Relaxed surfaces of MnV2O4 (Fd-3m)

Miller indices refer to the conventional cell with roughly a = 8.5 Å. A slab's termination, or an adsorbate's site, needn't be the most stable one. Unless it was free, the lattice is the bulk crystal's, which may come from another functional.

A (311) slab with H added as an adsorbate (1 H, 16 Mn, 64 O and 32 V atoms, net moment 42.6 μB), relaxed in RPBE with the first 57 atoms held:
113
Lattice="10.4608 0 0 -3.4869 11.6203 0 0 0 24.8795" pbc="T T F"
O 4.573 4.33 6.648
O 2.958 10.231 6.637
O 5.417 1.621 6.704
O -1.435 7.372 6.68
O 3.494 7.604 6.718
V 1.911 8.684 6.695
O 0 1.58 6.829
O -0.844 4.413 6.753
O -2.416 10.452 6.801
Mn 8.584 1.08 7.203
V 5.655 3.189 7.349
Mn 7.287 6.755 7.282
V -0.854 9.299 7.409
V 1.452 0.501 7.521
Mn 3.442 5.727 7.48
V -0.369 6.079 7.471
V 4.347 9.132 7.537
Mn 1.614 11.4 7.484
V 0.631 3.288 7.574
O 2.254 2.217 7.811
O 1.433 5.203 7.843
O 0.656 7.975 7.905
O 6.109 8.245 7.925
O 7.635 2.579 8.028
O 5.265 10.872 7.985
O 6.82 5.049 8.067
O -0.252 11.176 8.084
V 8.615 4.337 8.491
V 7.022 9.998 8.577
O -1.7 9.161 9.227
O 0.868 0.133 9.311
O 5.283 3.184 9.261
O -0.162 3.351 9.298
O -0.838 5.947 9.331
O 4.364 6.09 9.338
O 3.576 8.999 9.292
O 6.102 0.238 9.367
Mn 3.357 2.638 9.405
Mn 1.65 8.44 9.6
V 5.215 7.889 9.795
V 4.313 10.82 9.831
V 6.892 2.073 9.888
V 0.92 5.026 9.878
V 6.007 5.019 9.919
V -0.839 10.887 10.001
O 7.679 3.932 10.339
Mn -1.746 7.452 10.347
O 5.991 9.697 10.32
Mn -0.072 1.589 10.408
O 6.804 6.816 10.489
O 3.503 0.969 10.625
O 8.478 0.991 10.555
O 2.574 4.068 10.611
O 1.763 6.697 10.667
O 0.79 9.9 10.698
V 5.205 0.021 11.195
V 3.512 5.789 11.185
O 4.445 7.528 11.682
O 3.467 10.738 11.707
O 6.136 1.748 11.764
O 0.235 4.822 11.821
O 5.216 4.848 11.759
O -1.574 10.609 11.894
O 1.037 1.878 12.032
Mn 8.784 4.236 11.97
Mn 6.974 9.957 12.049
O -0.765 7.743 12.067
V 6.078 6.556 12.396
V 2.708 0.785 12.461
V 7.789 0.794 12.489
V 1.817 3.726 12.489
V 0.906 6.614 12.558
V 0.026 9.544 12.579
Mn 3.595 8.998 12.757
Mn 5.354 3.174 12.97
O 2.605 5.544 13.011
O 0.871 11.337 13.044
O 6.059 11.483 13.039
O 8.857 2.469 13.066
O 3.431 2.611 13.133
O 7.855 5.69 13.077
O 1.668 8.428 13.09
O 6.938 8.271 13.193
V -1.775 7.443 13.82
V 0.073 1.496 13.866
O 1.868 0.764 14.312
O 1.056 3.237 14.331
O 5.464 6.28 14.307
O -0.01 6.57 14.421
O 7.278 0.61 14.528
O -0.809 9.172 14.476
O 4.517 9.425 14.49
O 6.44 3.608 14.574
V 8.067 2.533 14.799
Mn 5.299 0.039 14.903
V 7.246 5.328 14.856
Mn 3.589 5.862 14.87
V 0.976 8.285 14.873
V 5.582 11.369 14.892
V 3.036 2.531 15.037
V 6.043 8.152 15.052
Mn -2.003 10.641 15.092
Mn 0.112 4.728 15.175
O 8.696 4.236 15.546
O 9.556 1.408 15.609
O 7.651 6.985 15.57
O 4.123 1.394 15.736
O 3.256 4.089 15.723
O 2.335 7.155 15.745
O 1.86 9.791 15.692
O 6.671 10.099 15.651
V 3.415 8.662 15.837
H 4.928 8.023 16.6

A (311) slab (16 Mn, 64 O and 32 V atoms, net moment 41.8 μB), relaxed in RPBE with the first 57 atoms held:
112
Lattice="10.4608 0 0 -3.4869 11.6203 0 0 0 24.8795" pbc="T T F"
O 4.573 4.33 6.648
O 2.958 10.231 6.637
O 5.417 1.621 6.704
O -1.435 7.372 6.68
O 3.494 7.604 6.718
V 1.911 8.684 6.695
O 0 1.58 6.829
O -0.844 4.413 6.753
O -2.416 10.452 6.801
Mn 8.584 1.08 7.203
V 5.655 3.189 7.349
Mn 7.287 6.755 7.282
V -0.854 9.299 7.409
V 1.452 0.501 7.521
Mn 3.442 5.727 7.48
V -0.369 6.079 7.471
V 4.347 9.132 7.537
Mn 1.614 11.4 7.484
V 0.631 3.288 7.574
O 2.254 2.217 7.811
O 1.433 5.203 7.843
O 0.656 7.975 7.905
O 6.109 8.245 7.925
O 7.635 2.579 8.028
O 5.265 10.872 7.985
O 6.82 5.049 8.067
O -0.252 11.176 8.084
V 8.615 4.337 8.491
V 7.022 9.998 8.577
O -1.7 9.161 9.227
O 0.868 0.133 9.311
O 5.283 3.184 9.261
O -0.162 3.351 9.298
O -0.838 5.947 9.331
O 4.364 6.09 9.338
O 3.576 8.999 9.292
O 6.102 0.238 9.367
Mn 3.357 2.638 9.405
Mn 1.65 8.44 9.6
V 5.215 7.889 9.795
V 4.313 10.82 9.831
V 6.892 2.073 9.888
V 0.92 5.026 9.878
V 6.007 5.019 9.919
V -0.839 10.887 10.001
O 7.679 3.932 10.339
Mn -1.746 7.452 10.347
O 5.991 9.697 10.32
Mn -0.072 1.589 10.408
O 6.804 6.816 10.489
O 3.503 0.969 10.625
O 8.478 0.991 10.555
O 2.574 4.068 10.611
O 1.763 6.697 10.667
O 0.79 9.9 10.698
V 5.205 0.021 11.195
V 3.512 5.789 11.185
O 4.44 7.531 11.681
O 3.468 10.734 11.712
O 6.142 1.744 11.768
O 0.239 4.82 11.824
O 5.214 4.842 11.755
O -1.573 10.614 11.891
O 1.038 1.879 12.04
Mn 8.788 4.222 11.973
Mn 6.976 9.979 12.033
O -0.761 7.733 12.059
V 6.068 6.545 12.378
V 2.711 0.792 12.462
V 7.796 0.787 12.501
V 1.826 3.737 12.492
V 0.919 6.609 12.548
V 0.015 9.54 12.584
Mn 3.578 8.991 12.777
Mn 5.36 3.173 12.975
O 2.615 5.57 13.014
O 0.867 11.34 13.041
O 6.066 11.484 13.049
O 8.877 2.461 13.081
O 3.435 2.625 13.119
O 7.848 5.679 13.069
O 1.654 8.43 13.089
O 6.927 8.272 13.156
V -1.793 7.435 13.803
V 0.1 1.476 13.887
O 1.894 0.761 14.314
O 5.481 6.257 14.296
O 1.082 3.233 14.351
O -0.036 6.56 14.393
O 7.284 0.606 14.537
O -0.881 9.187 14.454
O 4.569 9.454 14.476
O 6.462 3.595 14.569
V 8.085 2.524 14.807
V 0.883 8.299 14.846
Mn 5.277 0.078 14.901
V 7.262 5.311 14.858
Mn 3.615 6.029 14.897
V 5.597 11.353 14.909
V 3.062 2.617 15.03
V 6.082 8.134 14.975
Mn -2.059 10.677 15.097
Mn 0.131 4.732 15.174
O 9.561 1.399 15.627
O 8.716 4.232 15.551
O 7.644 6.982 15.579
O 4.143 1.474 15.732
O 3.305 4.185 15.674
O 2.271 7.197 15.745
V 3.318 8.745 15.691
O 1.731 9.824 15.669
O 6.662 10.059 15.7
